Relaxed structures: P4/mmm Sr2Nb5O9(001) on Pmmn TaNi3(001)

5 cells of Sr2Nb5O9(001) on 4 of TaNi3(001), with [100] along [100]; the film is strained by +1.4% and −2.5% in the plane and +0.5% along its normal. The learned potential PET-MAD placed the film on the substrate, for up to three pairs of terminations. DFT then relaxed up to 6 Å on each side of the interface, with the rest of the substrate held and the rest of the film rigid, and the same atoms of each slab alone.

The interface (25 Nb, 72 Ni, 45 O, 10 Sr and 24 Ta atoms), relaxed in r2SCAN+rVV10:
176
Lattice="4.1985 0 0 0 20.1715 0 0 0 38.4" pbc="T T F"
Ni 2.099 1.278 7.158
Ni 2.1 3.763 7.158
Ni 2.099 6.321 7.158
Ni 2.1 8.806 7.158
Ni 2.099 11.364 7.158
Ni 2.1 13.849 7.158
Ni 2.099 16.407 7.158
Ni 2.1 18.892 7.158
Ni 0.001 2.52 7.808
Ni 0.001 7.563 7.808
Ni 0.001 12.605 7.808
Ni 0.001 17.648 7.808
Ta 0.002 0 7.961
Ta 0.002 5.043 7.961
Ta 0.002 10.086 7.961
Ta 0.002 15.129 7.961
Ta 2.1 2.522 9.288
Ta 2.1 7.565 9.288
Ta 2.1 12.608 9.288
Ta 2.1 17.651 9.288
Ni 2.101 0.001 9.471
Ni 2.101 5.043 9.471
Ni 2.101 10.086 9.471
Ni 2.101 15.129 9.471
Ni 0.001 1.249 10.152
Ni 0.001 3.792 10.151
Ni 0.001 6.292 10.152
Ni 0.001 8.835 10.151
Ni 0.001 11.335 10.152
Ni 0.001 13.878 10.151
Ni 0.001 16.377 10.152
Ni 0.001 18.921 10.151
Ni 2.1 1.267 11.583
Ni 2.099 3.776 11.582
Ni 2.1 6.31 11.583
Ni 2.099 8.819 11.582
Ni 2.1 11.353 11.583
Ni 2.099 13.861 11.582
Ni 2.1 16.396 11.583
Ni 2.099 18.904 11.582
Ni 0 2.521 12.295
Ni 0 7.564 12.295
Ni 0 12.607 12.295
Ni 0 17.65 12.295
Ta 0 0 12.432
Ta 0 5.043 12.432
Ta 0 10.086 12.432
Ta 0 15.129 12.432
Ta 2.099 2.521 13.785
Ta 2.099 7.564 13.785
Ta 2.099 12.607 13.785
Ta 2.099 17.65 13.785
Ni 2.099 0 13.922
Ni 2.099 5.043 13.922
Ni 2.099 10.086 13.922
Ni 2.099 15.129 13.922
Ni 0 1.252 14.648
Ni 0 3.786 14.634
Ni 0 11.34 14.632
Ni 0 13.877 14.646
Ni 0 16.376 14.627
Ni 0 18.924 14.626
Ni 0 6.315 14.672
Ni 0 8.815 14.673
Ni 2.099 3.793 16.047
Ni 2.099 11.33 16.044
Ni 2.099 16.351 16.034
Ni 2.099 18.951 16.033
Ni 2.099 1.265 16.067
Ni 2.099 6.343 16.115
Ni 2.099 8.784 16.116
Ni 2.099 13.867 16.062
Ni 4.198 12.611 16.741
Ni 4.198 17.65 16.684
Ni 4.198 2.516 16.752
Ta 4.198 5.047 16.914
Ta 4.198 10.081 16.919
Ta 4.198 0.003 16.981
Ni 4.198 7.565 16.955
Ta 4.198 15.126 16.985
Ta 2.099 17.65 18.11
Ta 2.099 2.53 18.227
Ta 2.099 12.598 18.211
Ni 2.099 5.029 18.377
Ni 2.099 10.095 18.386
Ni 2.099 0.004 18.518
Ta 2.098 7.56 18.468
Ni 2.099 15.125 18.528
Ni 4.198 3.764 19.021
Ni 4.198 11.372 19.025
Ni 4.198 16.423 19.11
Ni 4.198 18.871 19.104
Ni 4.198 1.236 19.177
Ni 4.198 6.21 19.166
Ni 4.198 8.916 19.174
Ni 4.198 13.889 19.173
Nb 2.099 17.599 20.775
Nb 2.098 1.363 20.914
Nb 2.098 5.425 20.884
Nb 2.098 9.623 20.902
Nb 2.098 13.665 20.896
O 2.098 7.524 21.014
O 2.099 3.406 21.224
O 4.197 5.501 21.158
O 4.197 9.549 21.168
O 2.099 11.64 21.247
O 4.198 1.386 21.253
O 4.198 13.659 21.257
O 4.198 17.594 21.262
O 2.099 15.661 21.37
O 2.099 19.534 21.367
Nb 2.099 7.522 23.111
O 4.198 7.522 23.142
O 4.198 3.479 23.223
Nb 0 5.503 23.234
Nb 0 9.54 23.243
O 4.198 11.564 23.234
Nb 0 1.454 23.314
Nb 2.099 3.47 23.269
Nb 2.099 11.572 23.286
Nb 0 13.589 23.318
O 0 15.598 23.308
Nb 2.099 15.605 23.329
Nb 0 17.605 23.323
O 0 19.613 23.303
Nb 2.099 19.606 23.33
Nb 2.098 5.513 25.208
Nb 2.098 9.527 25.212
Nb 2.098 1.47 25.269
O 2.099 7.519 25.324
Nb 2.098 13.571 25.274
Nb 2.098 17.605 25.296
O 2.099 3.494 25.44
O 4.197 5.527 25.398
O 4.197 9.512 25.405
O 4.197 1.479 25.469
O 2.099 11.547 25.453
O 4.198 13.565 25.473
O 2.1 15.586 25.507
O 4.198 17.606 25.492
O 2.1 19.625 25.505
Sr 0.006 3.489 27.166
Sr 0.006 7.523 27.166
Sr 0.006 11.557 27.166
Sr 0.006 15.591 27.166
Sr 0.006 19.626 27.166
O 2.092 1.465 27.389
O 2.092 5.5 27.389
O 2.092 9.534 27.389
O 2.092 13.568 27.389
O 2.092 17.602 27.389
Nb 2.101 1.468 29.347
Nb 2.101 5.502 29.347
Nb 2.101 9.536 29.347
Nb 2.101 13.571 29.347
Nb 2.101 17.605 29.347
O 4.196 1.469 29.353
O 2.105 3.483 29.35
O 4.196 5.503 29.353
O 2.105 7.518 29.35
O 4.196 9.537 29.353
O 2.105 11.552 29.35
O 4.196 13.572 29.353
O 2.105 15.586 29.35
O 4.196 17.606 29.353
O 2.105 19.621 29.35
Sr 0.02 3.489 30.99
Sr 0.02 7.523 30.99
Sr 0.02 11.557 30.99
Sr 0.02 15.591 30.99
Sr 0.02 19.626 30.99
O 2.074 1.458 31.306
O 2.074 5.493 31.306
O 2.074 9.527 31.306
O 2.074 13.561 31.306
O 2.074 17.596 31.306

The strained slab of P4/mmm Sr2Nb5O9(001) alone (25 Nb, 45 O and 10 Sr atoms), relaxed in r2SCAN+rVV10:
80
Lattice="4.1985 0 0 0 20.1715 0 0 0 24" pbc="T T F"
O 4.192 1.466 6.979
O 2.093 3.483 6.961
O 4.192 5.501 6.979
O 2.093 7.517 6.961
O 4.192 9.535 6.979
O 2.093 11.551 6.961
O 4.192 13.569 6.979
O 2.093 15.585 6.961
O 4.192 17.602 6.979
O 2.093 19.619 6.961
Nb 2.093 1.465 7.061
Nb 2.093 5.5 7.061
Nb 2.093 9.534 7.06
Nb 2.093 13.568 7.06
Nb 2.093 17.602 7.061
Nb 4.192 1.465 9.02
Nb 2.093 3.482 9.03
Nb 4.192 5.5 9.02
Nb 2.093 7.517 9.03
Nb 4.192 9.534 9.02
Nb 2.093 11.551 9.03
Nb 4.192 13.568 9.02
Nb 2.093 15.585 9.03
Nb 4.192 17.602 9.02
Nb 2.093 19.619 9.03
O 4.192 3.483 9.124
O 4.192 7.518 9.124
O 4.192 11.552 9.124
O 4.192 15.585 9.124
O 4.192 19.62 9.124
Nb 2.092 1.465 11.062
Nb 2.092 5.5 11.062
Nb 2.092 9.534 11.062
Nb 2.092 13.568 11.062
Nb 2.092 17.602 11.062
O 4.191 1.466 11.212
O 2.092 3.482 11.197
O 4.191 5.5 11.212
O 2.092 7.517 11.197
O 4.191 9.534 11.212
O 2.092 11.551 11.197
O 4.191 13.569 11.212
O 2.092 15.585 11.197
O 4.191 17.603 11.212
O 2.092 19.619 11.197
Sr 4.198 3.485 12.93
Sr 4.198 7.519 12.93
Sr 4.198 11.554 12.93
Sr 4.198 15.588 12.93
Sr 4.198 19.622 12.93
O 2.085 1.462 13.153
O 2.085 5.496 13.153
O 2.085 9.53 13.153
O 2.085 13.565 13.153
O 2.085 17.599 13.153
Nb 2.095 1.464 15.111
O 4.189 1.465 15.117
O 2.098 3.48 15.114
Nb 2.095 5.499 15.111
O 4.189 5.5 15.117
O 2.098 7.514 15.114
Nb 2.095 9.533 15.111
O 4.189 9.534 15.117
O 2.098 11.549 15.114
Nb 2.095 13.567 15.111
O 4.189 13.568 15.117
O 2.098 15.583 15.114
Nb 2.095 17.602 15.111
O 4.189 17.602 15.117
O 2.098 19.617 15.114
Sr 0.013 3.485 16.754
Sr 0.013 7.519 16.754
Sr 0.013 11.554 16.754
Sr 0.013 15.588 16.754
Sr 0.013 19.622 16.754
O 2.067 1.455 17.07
O 2.067 5.489 17.07
O 2.067 9.524 17.07
O 2.067 13.558 17.07
O 2.067 17.592 17.07

The interface (25 Nb, 72 Ni, 45 O, 10 Sr and 24 Ta atoms), relaxed in r2SCAN+rVV10:
176
Lattice="4.1985 0 0 0 20.1715 0 0 0 38.4" pbc="T T F"
Ni 2.099 1.278 7.129
Ni 2.1 3.763 7.129
Ni 2.099 6.321 7.129
Ni 2.1 8.806 7.129
Ni 2.099 11.364 7.129
Ni 2.1 13.849 7.129
Ni 2.099 16.407 7.129
Ni 2.1 18.892 7.129
Ni 0.001 2.52 7.778
Ni 0.001 7.563 7.778
Ni 0.001 12.605 7.778
Ni 0.001 17.648 7.778
Ta 0.002 0 7.932
Ta 0.002 5.043 7.932
Ta 0.002 10.086 7.932
Ta 0.002 15.129 7.932
Ta 2.1 2.522 9.259
Ta 2.1 7.565 9.259
Ta 2.1 12.608 9.259
Ta 2.1 17.651 9.259
Ni 2.101 0.001 9.441
Ni 2.101 5.043 9.441
Ni 2.101 10.086 9.441
Ni 2.101 15.129 9.441
Ni 0.001 1.249 10.122
Ni 0.001 3.792 10.122
Ni 0.001 6.292 10.122
Ni 0.001 8.835 10.122
Ni 0.001 11.335 10.122
Ni 0.001 13.878 10.122
Ni 0.001 16.377 10.122
Ni 0.001 18.921 10.122
Ni 2.1 1.267 11.554
Ni 2.099 3.776 11.553
Ni 2.1 6.31 11.554
Ni 2.099 8.819 11.553
Ni 2.1 11.353 11.554
Ni 2.099 13.861 11.553
Ni 2.1 16.396 11.554
Ni 2.099 18.904 11.553
Ni 0 2.521 12.266
Ni 0 7.564 12.266
Ni 0 12.607 12.266
Ni 0 17.65 12.266
Ta 0 0 12.403
Ta 0 5.043 12.403
Ta 0 10.086 12.403
Ta 0 15.129 12.403
Ta 2.099 2.521 13.755
Ta 2.099 7.564 13.755
Ta 2.099 12.607 13.755
Ta 2.099 17.65 13.755
Ni 2.099 0 13.893
Ni 2.099 5.043 13.893
Ni 2.099 10.086 13.893
Ni 2.099 15.129 13.893
Ni 0 1.259 14.628
Ni 0 3.781 14.624
Ni 0 6.292 14.61
Ni 0 8.83 14.603
Ni 0 11.34 14.61
Ni 0 13.885 14.623
Ni 0 16.374 14.624
Ni 0 18.919 14.617
Ni 2.1 1.262 16.042
Ni 2.1 3.778 16.039
Ni 2.1 6.306 16.028
Ni 2.1 8.835 16.012
Ni 2.1 11.355 16.023
Ni 2.1 13.879 16.031
Ni 2.1 16.37 16.034
Ni 2.1 18.905 16.036
Ni 0.001 7.563 16.71
Ni 0.001 12.611 16.722
Ni 0.001 17.642 16.719
Ni 0.001 2.524 16.79
Ta 0.001 0.023 16.948
Ta 0.001 5.022 16.93
Ta 0.001 10.067 16.932
Ta 0.001 15.122 17.014
Ta 2.1 2.518 18.189
Ta 2.1 7.619 18.158
Ta 2.1 12.62 18.17
Ta 2.1 17.606 18.175
Ni 2.1 5.077 18.413
Ni 2.1 10.105 18.361
Ni 2.1 15.112 18.385
Ni 2.1 20.152 18.404
Ni 0.001 6.328 18.974
Ni 0.001 11.324 18.983
Ni 0.001 18.902 18.982
Ni 0.001 1.249 19.235
Ni 0.001 3.852 19.185
Ni 0.001 8.796 19.23
Ni 0.001 13.762 19.206
Ni 0.001 16.448 19.261
O 0.003 8.747 21.204
O 0.003 13.183 21.235
O 0.003 1.051 21.288
O 0.003 4.35 21.308
Sr 2.102 10.684 21.33
O 0.003 16.619 21.253
Sr 2.102 2.736 21.413
Sr 2.103 6.716 21.377
Sr 2.102 14.884 21.364
Sr 2.103 18.963 21.365
O 0.003 10.821 23.044
O 0.003 18.888 22.972
O 0.003 6.73 23.069
Nb 0.003 8.773 23.117
Nb 0.003 12.843 23.121
Nb 0.003 0.734 23.175
O 2.102 0.718 23.212
Nb 0.003 4.718 23.178
O 2.102 4.74 23.214
O 2.102 8.768 23.164
O 2.103 12.823 23.168
Nb 0.003 16.861 23.151
O 2.102 16.879 23.191
O 0.004 14.855 23.425
O 0.004 2.722 23.515
O 0.003 0.555 25.137
O 0.003 4.869 25.147
O 0.003 8.782 25.095
O 0.003 12.72 25.111
O 0.003 17.003 25.121
Sr 2.103 2.732 25.235
Sr 2.103 10.828 25.229
Sr 2.103 14.827 25.197
Sr 2.103 6.757 25.254
Sr 2.103 18.867 25.271
O 2.1 0.716 27.053
O 0.001 2.733 27.051
O 2.1 4.75 27.053
O 0.001 6.767 27.051
O 2.1 8.784 27.053
O 0.001 10.802 27.051
O 2.1 12.819 27.053
O 0.001 14.836 27.051
O 2.1 16.853 27.053
O 0.001 18.87 27.051
Nb 0.004 0.716 27.194
Nb 0.004 4.751 27.194
Nb 0.004 8.785 27.194
Nb 0.004 12.819 27.194
Nb 0.004 16.854 27.194
O 2.104 2.732 29.112
O 2.104 6.767 29.112
O 2.104 10.801 29.112
O 2.104 14.835 29.112
O 2.104 18.869 29.112
Nb 0.004 2.73 29.238
Nb 0.004 6.764 29.238
Nb 0.004 10.798 29.238
Nb 0.004 14.832 29.238
Nb 0.004 18.867 29.238
Nb 2.101 0.715 29.256
Nb 2.101 4.749 29.256
Nb 2.101 8.784 29.256
Nb 2.101 12.818 29.256
Nb 2.101 16.852 29.256
Nb 0.008 0.723 31.194
Nb 0.008 4.757 31.194
Nb 0.008 8.791 31.194
Nb 0.008 12.826 31.194
Nb 0.008 16.86 31.194
O 2.1 0.717 31.298
O 4.195 2.737 31.331
O 2.1 4.751 31.298
O 4.195 6.771 31.331
O 2.1 8.785 31.298
O 4.195 10.806 31.331
O 2.1 12.82 31.298
O 4.195 14.84 31.331
O 2.1 16.854 31.298
O 4.195 18.874 31.331

The strained slab of P4/mmm Sr2Nb5O9(001) alone (25 Nb, 45 O and 10 Sr atoms), relaxed in r2SCAN+rVV10:
80
Lattice="4.1985 0 0 0 20.1715 0 0 0 24" pbc="T T F"
O 4.065 0.719 6.947
O 4.064 4.751 6.947
O 4.064 8.786 6.947
O 4.064 12.82 6.947
O 4.065 16.853 6.946
Sr 2.308 2.733 7.233
Sr 2.308 6.768 7.233
Sr 2.308 10.802 7.232
Sr 2.309 14.835 7.232
Sr 2.309 18.87 7.233
Nb 0.104 0.716 8.887
O 2.139 0.716 8.899
O 0.11 2.734 8.869
Nb 0.103 4.751 8.887
O 2.139 4.751 8.899
O 0.11 6.769 8.866
Nb 0.103 8.786 8.887
O 2.139 8.785 8.899
O 0.11 10.803 8.867
Nb 0.103 12.819 8.888
O 2.139 12.82 8.899
O 0.111 14.836 8.868
Nb 0.104 16.853 8.887
O 2.14 16.853 8.899
O 0.111 18.871 8.865
O 4.192 0.715 10.838
O 4.193 4.751 10.838
O 4.193 8.784 10.838
O 4.193 12.819 10.838
O 4.192 16.854 10.837
Sr 2.131 2.733 11.09
Sr 2.13 6.767 11.09
Sr 2.13 10.802 11.09
Sr 2.131 14.837 11.09
Sr 2.132 18.87 11.091
O 2.105 0.715 12.792
O 0.005 2.733 12.79
O 2.105 4.75 12.792
O 0.005 6.767 12.79
O 2.105 8.784 12.792
O 0.005 10.801 12.79
O 2.105 12.818 12.792
O 0.005 14.836 12.79
O 2.105 16.853 12.792
O 0.005 18.87 12.79
Nb 0.008 0.716 12.933
Nb 0.008 4.75 12.933
Nb 0.008 8.785 12.933
Nb 0.008 12.819 12.933
Nb 0.008 16.853 12.933
O 2.108 2.732 14.852
O 2.108 6.766 14.852
O 2.108 10.8 14.852
O 2.108 14.835 14.852
O 2.108 18.869 14.852
Nb 2.105 0.715 14.995
Nb 0.008 2.729 14.977
Nb 2.105 4.749 14.995
Nb 0.008 6.764 14.977
Nb 2.105 8.783 14.995
Nb 0.008 10.798 14.977
Nb 2.105 12.818 14.995
Nb 0.008 14.832 14.977
Nb 2.105 16.852 14.995
Nb 0.008 18.867 14.977
Nb 0.012 0.722 16.934
Nb 0.012 4.757 16.934
Nb 0.012 8.791 16.934
Nb 0.012 12.825 16.934
Nb 0.012 16.86 16.934
O 2.104 0.716 17.037
O 2.104 4.751 17.037
O 2.104 8.785 17.037
O 2.104 12.819 17.037
O 2.104 16.854 17.037
O 0.001 2.737 17.07
O 0.001 6.771 17.07
O 0.001 10.806 17.07
O 0.001 14.84 17.07
O 0.001 18.874 17.07
